Relaxed surfaces of SiMg2O4 (Cmc21)

Miller indices refer to the conventional cell with roughly a = 2.8 Å, b = 9.2 Å, c = 9.4 Å. A slab's termination, or an adsorbate's site, needn't be the most stable one. Unless it was free, the lattice is the bulk crystal's, which may come from another functional.

A (130) slab (20 Mg, 40 O and 10 Si atoms), relaxed in r2SCAN with the first 24 atoms held:
70
Lattice="6.2588 0 0 0 9.3654 0 0 0 24.1121" pbc="T T F"
Si 1.704 5.34 10.232
O 5.87 8.409 10.226
O 6.199 5.778 10.517
O 2.278 6.87 10.74
Mg 4.278 7.08 10.663
O 2.913 2.187 11.301
Mg 0.914 2.397 11.378
O 5.251 1.095 11.524
Si 3.487 0.658 11.81
O 5.58 3.726 11.815
Mg 3.57 3.98 11.882
O 1.637 4.767 12.018
O 1.722 0.084 12.094
Mg 6.049 8.663 12.23
Si 6.131 5.34 12.302
O 4.038 8.409 12.297
O 4.367 5.778 12.588
Mg 2.446 7.08 12.734
O 0.447 6.87 12.811
O 1.081 2.187 13.372
Mg 5.341 2.397 13.449
O 3.419 1.095 13.595
Si 1.656 0.658 13.88
O 3.749 3.726 13.886
O 0.266 2.197 7.027
O 3.037 4.088 7.303
Mg 4.564 2.608 7.352
O 2.571 1.311 7.641
Mg 1.042 4.036 7.657
Si 0.897 0.867 7.821
O 1.37 8.578 7.912
Mg 3.422 8.817 7.919
O 5.313 0.192 8.036
O 5.316 4.688 7.97
Si 3.698 5.292 8.227
O 4.158 6.907 8.253
O 1.679 5.825 8.542
Mg 0.004 7.114 8.458
O 4.719 2.253 9.297
Mg 2.739 2.282 9.376
O 0.772 1.139 9.545
Si 5.265 0.662 9.731
O 1.248 3.697 9.729
Mg 5.491 3.983 9.829
O 3.532 4.855 9.917
O 3.525 0.072 10.039
Mg 1.614 8.659 10.127
Mg 1.745 3.976 13.985
O 6.094 4.755 14.073
O 6.086 0.172 14.195
Mg 4.127 8.666 14.284
Si 4.354 5.345 14.382
O 2.112 8.38 14.384
O 2.588 5.822 14.567
Mg 0.621 6.965 14.737
O 4.899 6.936 14.815
O 1.681 1.142 15.57
Mg 3.355 2.431 15.654
Si 5.92 0.609 15.885
O 5.461 2.224 15.859
O 4.302 0.005 16.142
O 4.306 4.875 16.076
O 1.99 3.895 16.2
Mg 6.196 4.134 16.193
Si 2.463 5.55 16.291
O 0.789 5.993 16.471
Mg 2.318 8.718 16.455
Mg 5.054 7.291 16.76
O 0.323 8.77 16.809
O 3.094 6.88 17.085

A (131) slab (24 Mg, 48 O and 12 Si atoms), relaxed in r2SCAN with the first 31 atoms held:
84
Lattice="6.2588 0 0 1.8316 9.5916 0 0 0 26.0799" pbc="T T F"
O 4.874 4.981 10.833
Mg 6.873 5.202 10.803
O 1.917 1.679 11.204
Mg 6.165 1.912 11.324
O 4.233 2.651 11.626
Si 2.468 3.15 12.028
O 0.704 3.515 12.401
O 1.588 8.317 12.373
O 5.508 9.432 12.391
Mg 1.678 0.028 12.512
Si 6.083 7.828 12.558
O 6.634 6.147 12.685
Mg 2.386 6.409 12.674
O 4.318 7.207 12.711
Mg 5.042 4.755 12.825
O 3.042 4.534 12.854
O 6.344 1.232 13.226
Mg 4.334 1.465 13.346
O 2.401 2.204 13.648
Si 0.636 2.703 14.05
O 5.131 3.068 14.423
O 6.015 7.87 14.395
O 3.677 8.985 14.413
Mg 7.936 9.173 14.534
Si 4.251 7.381 14.579
O 4.802 5.7 14.707
Mg 6.813 5.962 14.696
O 2.486 6.76 14.733
Mg 3.21 4.308 14.846
O 1.211 4.087 14.876
O 4.513 0.785 15.247
O 5.454 3.67 6.676
Mg 3.671 3.65 7.235
O 1.778 3.502 7.329
Si 6.571 4.096 7.729
O 6.776 5.715 8.046
O 3.918 7.605 8.056
O 1.037 0.767 8.198
Mg 5.888 7.452 8.314
Mg 2.364 6.391 8.434
Mg 5.339 0.722 8.509
O 3.767 5.031 8.615
O 7.653 8.182 8.732
Si 3.714 9.089 8.708
O 5.293 9.538 8.73
O 3.878 2.499 9.038
Mg 1.807 2.42 9.064
O 6.329 3.418 9.268
Si 3.988 3.979 9.859
O 3.347 8.755 10.341
O 5.532 0.352 10.438
O 2.413 3.982 10.516
Si 7.792 8.273 10.466
Mg 3.635 0.805 10.613
O 2.179 6.614 10.574
Mg 4.191 6.874 10.628
O 6.098 7.605 10.733
Mg 2.519 0.991 15.29
O 0.607 1.763 15.672
Si 5.106 2.246 16.055
O 3.31 2.595 16.428
O 4.179 7.421 16.423
O 1.886 8.594 16.531
Si 2.442 6.955 16.644
Mg 4.914 5.488 16.663
Mg 1.366 3.793 16.763
O 2.92 5.199 16.765
O 6.935 6.285 16.818
O 5.631 3.676 16.871
Mg 6.309 9.084 17.033
Mg 0.703 0.73 17.5
O 5.071 1.366 17.626
O 2.707 0.363 17.8
Si 3.162 2.032 18.054
O 1.511 2.455 18.276
O 2.511 7.026 18.41
Si 6.706 6.394 18.528
Mg 4.326 7.817 18.458
O 5.055 5.783 18.644
Mg 5.84 3.557 18.829
Mg 3.082 5.035 18.83
O 6.262 7.95 18.769
O 3.859 3.114 19.097
O 1.087 5.035 19.203
